Relaxed crystal structures

RbAgZrTe3 (P21/m), relaxed in r2SCAN:
{"group": "P2_1/m", "cell": {"a": 9.295, "b": 4.271, "c": 10.855, "beta": 111.93}, "sites": [["Rb", "2e", 0.2545, 0.25, 0.2246], ["Ag", "2e", 0.4234, 0.25, 0.9008], ["Zr", "2e", 0.8058, 0.25, 0.3333], ["Te", "2e", 0.3956, 0.25, 0.6362], ["Te", "2e", 0.7563, 0.25, 0.0586], ["Te", "2e", 0.9593, 0.25, 0.6307]]}
